Relaxed crystal structures

ErAsO4 (I41/amd), relaxed in r2SCAN:
{"group": "I4_1/amd", "origin": 2, "cell": {"a": 6.997, "c": 6.252}, "sites": [["Er", "4a", 0, 0.75, 0.125], ["As", "4b", 0, 0.25, 0.375], ["O", "16h", 0, 0.0675, 0.1986]]}

Er3OS2F3 (Cc), relaxed in r2SCAN:
{"group": "Cc", "cell": {"a": 5.37, "b": 18.705, "c": 5.362, "beta": 90.8}, "sites": [["Er", "4a", -0.0441, 0.0962, 0.0416], ["Er", "4a", 0, 0.2506, 0.5], ["Er", "4a", 0.0045, 0.4035, 0.9846], ["O", "4a", 0.2065, 0.3195, 0.7936], ["S", "4a", -0.0252, 0.4431, 0.4917], ["S", "4a", -0.0095, 0.0556, 0.5303], ["F", "4a", 0.1932, 0.1871, 0.1855], ["F", "4a", 0.3236, 0.1888, 0.6746], ["F", "4a", 0.3226, 0.3099, 0.3108]]}

Er4OsBr4 (C2/c), relaxed in r2SCAN:
{"group": "C2/c", "cell": {"a": 12.511, "b": 12.358, "c": 6.502, "beta": 90.81}, "sites": [["Er", "8f", 0.075, 0.1743, 0.4893], ["Er", "8f", 0.1728, 0.0753, 0.0097], ["Os", "4e", 0, 0.9944, 0.25], ["Br", "8f", 0.1184, 0.3029, 0.0919], ["Br", "8f", 0.196, 0.3876, 0.5937]]}
